Relaxed crystal structures

Ce2MgGe2 (P4/mbm), relaxed in r2SCAN:
{"group": "P4/mbm", "cell": {"a": 7.495, "c": 4.431}, "sites": [["Ce", "4h", 0.1783, 0.6783, 0.5], ["Mg", "2a", 0, 0, 0], ["Ge", "4g", 0.3801, 0.8801, 0]]}
